Relaxed structures from a DFT study of the aqueous equilibrium HF ⇌ F⁻ + H⁺

They can include metastable forms and fragments. Learned potentials proposed many of the starting structures.

A dissolved species (1 F and 1 H atoms, singlet), relaxed in B3LYP-D4 in a continuum of water:
2
pbc="F F F"
F 0.102 -0.212 -0.405
H -0.102 0.212 0.405

A dissolved species with 12 outer waters (1 F, 25 H and 12 O atoms, singlet), relaxed in B3LYP-D4 in a continuum of water:
38
pbc="F F F"
F -0.158 2.926 -1.944
H -0.916 2.379 -1.397
O -1.787 1.674 -0.76
H -1.309 1.22 -0.021
H -2.045 0.951 -1.393
O 0.278 0.555 -3.498
H 0.218 1.453 -3.119
H 0.923 0.094 -2.904
O 1.676 1.803 -0.152
H 0.945 1.321 0.295
H 1.213 2.357 -0.811
O 0.737 1.186 3.493
H 1.427 1.796 3.129
H 1.23 0.514 3.988
O 2.035 -0.564 -1.687
H 2.084 0.268 -1.169
H 1.492 -1.157 -1.114
O 2.49 2.903 2.237
H 2.296 2.59 1.319
H 3.432 2.719 2.374
O -0.379 0.335 1.161
H 0.006 0.558 2.047
H -0.001 -0.535 0.87
O -2.165 -2.359 -0.759
H -2.534 -1.891 0.025
H -2.188 -1.683 -1.473
O -2.133 -0.277 -2.602
H -1.263 -0.047 -3.031
H -2.809 -0.178 -3.289
O 1.377 -4.127 1.554
H 1.311 -3.962 2.508
H 2.321 -4.29 1.402
O 0.434 -2.005 0.038
H -0.47 -2.253 -0.28
H 0.762 -2.761 0.578
O -2.885 -0.894 1.522
H -3.593 -0.248 1.381
H -2.053 -0.37 1.48

A dissolved species with 12 outer waters (1 F, 25 H and 12 O atoms, singlet), relaxed in B3LYP-D4 in a continuum of water:
38
pbc="F F F"
F 2.683 -2.758 1.239
H 2.104 -2.009 1.665
O 1.164 1.311 -4.079
H 1.87 0.886 -4.589
H 1.28 0.981 -3.149
O -1.373 -1.124 1.403
H -1.736 -2.022 1.386
H -0.408 -1.222 1.594
O -1.244 0.755 -0.626
H -1.925 0.724 -1.342
H -1.423 0.002 -0.019
O -1.53 0.711 3.451
H -2.387 0.858 3.879
H -1.679 0.005 2.777
O 0.697 -0.391 4.661
H -0.16 0.012 4.381
H 0.454 -1.124 5.248
O 1.938 1.34 1.071
H 1.851 1.097 0.119
H 1.106 1.837 1.262
O 2.127 -2.188 -1.411
H 2.335 -2.456 -0.491
H 1.437 -2.805 -1.699
O -0.568 2.492 1.46
H -0.93 1.981 2.216
H -0.909 2.013 0.671
O 1.322 0.458 -1.499
H 0.369 0.506 -1.229
H 1.563 -0.499 -1.466
O -1.349 0.631 -4.906
H -0.42 0.841 -4.629
H -1.304 -0.263 -5.277
O -3 0.768 -2.726
H -2.426 0.68 -3.53
H -3.591 0 -2.752
O 1.298 -1.016 2.106
H 1.579 -0.123 1.739
H 1.189 -0.891 3.087

A dissolved species with 12 outer waters (1 F, 25 H and 12 O atoms, singlet), relaxed in B3LYP-D4 in a continuum of water:
38
pbc="F F F"
F -2.873 0.321 1.608
H -1.973 0.918 1.67
O 1.918 -0.298 -0.974
H 2.657 -0.357 -0.352
H 2.286 -0.52 -1.87
O -0.862 1.569 1.71
H -0.503 1.564 0.769
H -0.239 1 2.25
O 0.557 -0.146 3.183
H 1.327 -0.512 2.72
H -0.146 -0.845 3.114
O 0.587 4.309 -0.71
H 0.281 4.411 0.224
H 1.531 4.526 -0.692
O 0.424 -2.659 -3.653
H 0.102 -2.497 -2.73
H 0.614 -3.608 -3.693
O -2.231 -0.044 -1.124
H -2.608 -0.004 -0.223
H -1.55 0.663 -1.122
O 2.603 -0.993 -3.51
H 3.427 -1.494 -3.607
H 1.878 -1.656 -3.639
O -0.852 -3.677 0.984
H -0.042 -4.15 1.226
H -0.595 -3.097 0.221
O -0.019 1.634 -0.8
H 0.29 2.569 -0.884
H 0.767 1.045 -0.895
O -0.456 4.357 1.85
H -0.615 3.393 1.952
H 0.171 4.585 2.555
O -0.289 -1.994 -1.085
H -1.041 -1.349 -1.107
H 0.505 -1.437 -0.916
O -1.565 -1.827 2.898
H -1.329 -2.509 2.222
H -2.136 -1.188 2.429

A dissolved species with 12 outer waters (1 F, 24 H and 12 O atoms, charge -1, singlet), relaxed in B3LYP-D4 in a continuum of water:
37
pbc="F F F"
F 0.931 0.907 0.875
O 1.171 -0.537 3.159
H 1.082 0.037 2.363
H 0.324 -1.037 3.18
O -1.158 -2.107 -1.592
H -1.5 -1.489 -2.278
H -0.196 -2.211 -1.788
O 0.294 2.641 -1.021
H 0.843 2.443 -1.795
H 0.583 1.994 -0.328
O -1.378 -0.418 0.548
H -0.508 0.04 0.651
H -1.252 -1.067 -0.192
O 1.553 -2.418 -1.997
H 1.995 -1.795 -1.358
H 1.85 -2.132 -2.874
O -2.254 -0.184 -3.31
H -1.643 0.133 -3.992
H -2.257 0.524 -2.618
O -2.243 1.579 -1.192
H -1.372 2.047 -1.221
H -2.089 0.88 -0.511
O 2.718 -0.76 -0.205
H 2.049 -0.123 0.145
H 2.958 -1.298 0.583
O -1.327 -1.793 2.916
H -1.249 -2.738 2.719
H -1.424 -1.354 2.032
O -4.3 3.262 -0.462
H -3.568 2.658 -0.738
H -4.895 3.291 -1.226
O 3.176 -2.126 2.202
H 2.434 -1.616 2.621
H 2.861 -3.042 2.163
O 2.765 2.588 1.875
H 2.938 3.235 1.177
H 2.087 1.983 1.491

A dissolved species with 12 outer waters (1 F, 24 H and 12 O atoms, charge -1, singlet), relaxed in B3LYP-D4 in a continuum of water:
37
pbc="F F F"
F -1.067 -0.195 0.732
O -0.101 -0.402 -1.725
H -0.472 -0.339 -0.81
H -0.014 -1.367 -1.903
O -1.677 2.344 0.616
H -2.366 2.534 1.27
H -1.521 1.363 0.675
O 0.194 -3.106 -2.287
H -0.694 -3.483 -2.515
H 0.482 -3.601 -1.505
O 2.252 3.191 -0.958
H 3.156 3.529 -0.868
H 2.357 2.231 -1.206
O -2.327 -2.412 1.139
H -1.822 -1.562 0.998
H -1.65 -3.094 1.261
O -3.862 -2.873 -1.053
H -4.608 -3.417 -0.757
H -3.309 -2.727 -0.24
O 0.855 3.115 1.404
H -0.075 2.933 1.121
H 1.372 3.178 0.562
O 1.024 5.396 2.92
H 1.452 5.129 3.747
H 0.973 4.566 2.385
O 2.457 0.564 -1.581
H 2.807 0.137 -0.765
H 1.53 0.22 -1.655
O 3.227 -0.621 0.817
H 4.026 -0.244 1.215
H 2.473 -0.246 1.347
O -2.294 -4.016 -2.961
H -2.379 -4.979 -2.893
H -2.898 -3.653 -2.263
O 1.094 0.413 2.134
H 1.115 1.382 1.963
H 0.29 0.115 1.637

A dissolved species with 12 outer waters (1 F, 24 H and 12 O atoms, charge -1, singlet), relaxed in B3LYP-D4 in a continuum of water:
37
pbc="F F F"
F -0.269 -1.652 -0.791
O 3.742 -0.558 -2.058
H 3.63 -0.271 -1.112
H 4.168 0.192 -2.5
O 1.119 -0.882 -2.917
H 2.056 -0.782 -2.625
H 0.632 -1.223 -2.124
O -3.896 -0.025 -0.723
H -4.353 0.44 -0.006
H -2.993 0.38 -0.756
O 3.346 0.12 0.535
H 2.932 1.012 0.592
H 2.634 -0.511 0.819
O -0.17 -0.315 3.15
H -1.007 -0.83 3.06
H -0.313 0.508 2.631
O -2.62 -2.391 0.17
H -3.177 -1.641 -0.135
H -1.724 -2.181 -0.201
O 1.383 -1.638 1.26
H 0.863 -1.195 1.972
H 0.764 -1.665 0.485
O -2.409 -1.916 2.847
H -2.507 -2.097 1.874
H -3.243 -1.497 3.108
O -1.277 0.769 -0.744
H -0.887 1.191 -1.546
H -0.881 -0.145 -0.736
O 0.006 1.591 -3.055
H 0.483 0.717 -3.062
H 0.696 2.256 -2.91
O -0.393 1.932 1.504
H -0.767 1.541 0.665
H -0.998 2.646 1.755
O 2.149 2.634 0.722
H 1.222 2.444 1.006
H 2.062 3.041 -0.153
